Relaxed surfaces of La2Pd3Ga7 (P-6m2)

Miller indices refer to the conventional cell with roughly a = 5.4 Å, c = 8.7 Å. A slab's termination, or an adsorbate's site, needn't be the most stable one. Unless it was free, the lattice is the bulk crystal's, which may come from another functional.

A (10-10) slab (14 Ga, 4 La and 6 Pd atoms), relaxed in r2SCAN with the first 12 atoms held:
24
Lattice="5.4999 0 0 0 8.502 0 0 0 23.5843" pbc="T T F"
Pd 2.75 0 6.897
Ga 0 4.251 6.884
Pd 2.75 4.251 6.893
Ga 1.377 2.075 7.362
Ga 4.123 2.075 7.362
Ga 1.377 6.427 7.362
Ga 4.123 6.427 7.362
Pd 0 0 8.021
La 2.75 0 9.745
La 2.75 4.251 9.745
Ga 0 2.092 9.751
Ga 0 6.41 9.751
Pd 0 0 11.308
Pd 0 4.251 11.36
Ga 1.352 2.111 12.174
Ga 4.148 2.111 12.174
Ga 1.352 6.391 12.174
Ga 4.148 6.391 12.174
Pd 2.75 0 12.844
Ga 2.75 4.251 12.966
La 0 0 14.375
La 0 4.251 14.447
Ga 2.75 2.063 14.586
Ga 2.75 6.439 14.586

A (10-10) slab (14 Ga, 4 La and 6 Pd atoms), relaxed in r2SCAN with the first 12 atoms held:
24
Lattice="5.4999 0 0 0 8.502 0 0 0 23.5843" pbc="T T F"
Ga 2.75 2.074 6.523
Ga 2.75 6.428 6.523
La 0 0 6.713
La 0 4.251 6.676
Ga 2.75 4.251 8.14
Pd 2.75 0 8.218
Ga 1.37 2.092 8.96
Ga 4.13 2.092 8.96
Ga 1.37 6.41 8.96
Ga 4.13 6.41 8.96
Pd 0 0 9.751
Pd 0 4.251 9.751
La 2.75 0 11.34
La 2.75 4.251 11.334
Ga 0 2.164 11.375
Ga 0 6.338 11.375
Pd 0 0 13.058
Ga 1.378 2.077 13.729
Ga 4.122 2.077 13.729
Ga 1.378 6.425 13.729
Ga 4.122 6.425 13.729
Pd 2.75 0 14.191
Ga 0 4.251 14.243
Pd 2.75 4.251 14.201

A (10-10) slab with H added as an adsorbate (14 Ga, 1 H, 4 La and 6 Pd atoms), relaxed in r2SCAN with the first 12 atoms held:
25
Lattice="5.4999 0 0 0 8.502 0 0 0 23.5843" pbc="T T F"
Pd 2.75 0 6.897
Ga 0 4.251 6.884
Pd 2.75 4.251 6.893
Ga 1.377 2.075 7.362
Ga 4.123 2.075 7.362
Ga 1.377 6.427 7.362
Ga 4.123 6.427 7.362
Pd 0 0 8.021
La 2.75 0 9.745
La 2.75 4.251 9.745
Ga 0 2.092 9.751
Ga 0 6.41 9.751
Pd 0.007 0.014 11.353
Pd 5.469 4.215 11.382
Ga 1.385 6.379 12.029
Ga 4.133 6.391 12.118
Ga 1.381 2.088 12.192
Ga 4.136 2.079 12.202
Pd 2.758 8.441 12.931
Ga 2.776 4.267 13.006
La 0.007 8.432 14.433
La 0.021 4.293 14.469
Ga 2.737 2.055 14.633
Ga 2.63 6.469 14.672
H 4.312 6.353 15.281

A (10-10) slab with H added as an adsorbate (14 Ga, 1 H, 4 La and 6 Pd atoms), relaxed in r2SCAN with the first 12 atoms held:
25
Lattice="5.4999 0 0 0 8.502 0 0 0 23.5843" pbc="T T F"
Pd 2.75 0 6.897
Ga 0 4.251 6.884
Pd 2.75 4.251 6.893
Ga 1.377 2.075 7.362
Ga 4.123 2.075 7.362
Ga 1.377 6.427 7.362
Ga 4.123 6.427 7.362
Pd 0 0 8.021
La 2.75 0 9.745
La 2.75 4.251 9.745
Ga 0 2.092 9.751
Ga 0 6.41 9.751
Pd 0 0.015 11.328
Pd 5.494 4.233 11.345
Ga 1.353 6.386 12.095
Ga 4.145 6.388 12.107
Ga 1.348 2.119 12.189
Ga 4.156 2.117 12.195
Pd 2.75 0.017 12.815
Ga 2.755 4.251 12.984
La 0.004 4.363 14.494
Ga 2.737 6.479 14.475
La 0.002 8.398 14.459
Ga 2.752 2.071 14.601
H 5.423 6.385 15.521

A (10-10) slab with H added as an adsorbate (14 Ga, 1 H, 4 La and 6 Pd atoms), relaxed in r2SCAN with the first 12 atoms held:
25
Lattice="5.4999 0 0 0 8.502 0 0 0 23.5843" pbc="T T F"
Ga 2.75 2.074 6.523
Ga 2.75 6.428 6.523
La 0 0 6.713
La 0 4.251 6.676
Ga 2.75 4.251 8.14
Pd 2.75 0 8.218
Ga 1.37 2.092 8.96
Ga 4.13 2.092 8.96
Ga 1.37 6.41 8.96
Ga 4.13 6.41 8.96
Pd 0 0 9.751
Pd 0 4.251 9.751
Ga 0 2.144 11.331
Ga 0 6.358 11.331
La 2.75 0 11.355
La 2.75 4.251 11.388
Pd 0 0 13.01
Ga 1.357 2.107 13.701
Ga 4.143 2.107 13.701
Ga 1.357 6.395 13.701
Ga 4.143 6.395 13.701
Pd 2.75 0 14.157
Pd 2.75 4.251 14.208
Ga 0 4.251 14.686
H 0 4.251 16.252

A (10-10) slab with CO added as an adsorbate (1 C, 14 Ga, 4 La, 1 O and 6 Pd atoms), relaxed in r2SCAN with the first 12 atoms held:
26
Lattice="5.4999 0 0 0 8.502 0 0 0 23.5843" pbc="T T F"
Pd 2.75 0 6.897
Ga 0 4.251 6.884
Pd 2.75 4.251 6.893
Ga 1.377 2.075 7.362
Ga 4.123 2.075 7.362
Ga 1.377 6.427 7.362
Ga 4.123 6.427 7.362
Pd 0 0 8.021
La 2.75 0 9.745
La 2.75 4.251 9.745
Ga 0 2.092 9.751
Ga 0 6.41 9.751
Pd 0 4.262 11.403
Pd 0 8.494 11.368
Ga 1.36 2.115 12.089
Ga 4.138 2.115 12.089
Ga 1.353 6.393 12.189
Ga 4.146 6.393 12.188
Pd 2.749 0 12.814
Ga 2.749 4.243 13.018
La 0 0.094 14.538
Ga 2.749 1.978 14.517
La 5.498 4.257 14.58
Ga 2.75 6.442 14.593
C 0.008 2.024 16.14
O 0.008 3.009 16.819

A (10-10) slab with CO added as an adsorbate (1 C, 14 Ga, 4 La, 1 O and 6 Pd atoms), relaxed in r2SCAN with the first 12 atoms held:
26
Lattice="5.4999 0 0 0 8.502 0 0 0 23.5843" pbc="T T F"
Pd 2.75 0 6.897
Ga 0 4.251 6.884
Pd 2.75 4.251 6.893
Ga 1.377 2.075 7.362
Ga 4.123 2.075 7.362
Ga 1.377 6.427 7.362
Ga 4.123 6.427 7.362
Pd 0 0 8.021
La 2.75 0 9.745
La 2.75 4.251 9.745
Ga 0 2.092 9.751
Ga 0 6.41 9.751
Pd 5.497 0.005 11.373
Pd 0.005 4.236 11.411
Ga 1.367 6.39 12.084
Ga 4.129 6.386 12.084
Ga 1.361 2.096 12.173
Ga 4.133 2.1 12.17
Pd 2.749 8.48 12.885
Ga 2.738 4.239 12.98
Ga 2.748 6.421 14.52
La 5.498 8.48 14.507
Ga 2.751 2.065 14.59
La 5.486 4.351 14.595
C 5.44 6.302 16.172
O 5.442 7.306 16.815

A (10-10) slab with CO added as an adsorbate (1 C, 14 Ga, 4 La, 1 O and 6 Pd atoms), relaxed in r2SCAN with the first 12 atoms held:
26
Lattice="5.4999 0 0 0 8.502 0 0 0 23.5843" pbc="T T F"
Ga 2.75 2.074 6.523
Ga 2.75 6.428 6.523
La 0 0 6.713
La 0 4.251 6.676
Ga 2.75 4.251 8.14
Pd 2.75 0 8.218
Ga 1.37 2.092 8.96
Ga 4.13 2.092 8.96
Ga 1.37 6.41 8.96
Ga 4.13 6.41 8.96
Pd 0 0 9.751
Pd 0 4.251 9.751
La 2.75 0.002 11.347
La 2.75 4.252 11.345
Ga 0 2.164 11.378
Ga 0 6.338 11.378
Pd 0.001 0 13.047
Ga 1.41 2.024 13.71
Ga 4.094 2.025 13.711
Ga 1.409 6.477 13.709
Ga 4.094 6.476 13.709
Ga 0.002 4.251 13.997
Pd 2.752 4.251 14.15
Pd 2.753 8.5 14.571
C 2.759 0.021 16.538
O 2.77 0.029 17.677
